Relaxed crystal structures

PtAs (P-3m1), relaxed in r2SCAN:
{"group": "P-3m1", "cell": {"a": 3.837, "c": 6.083}, "sites": [["Pt", "2d", "1/3", "2/3", 0.1365], ["As", "2c", 0, 0, 0.2938]]}
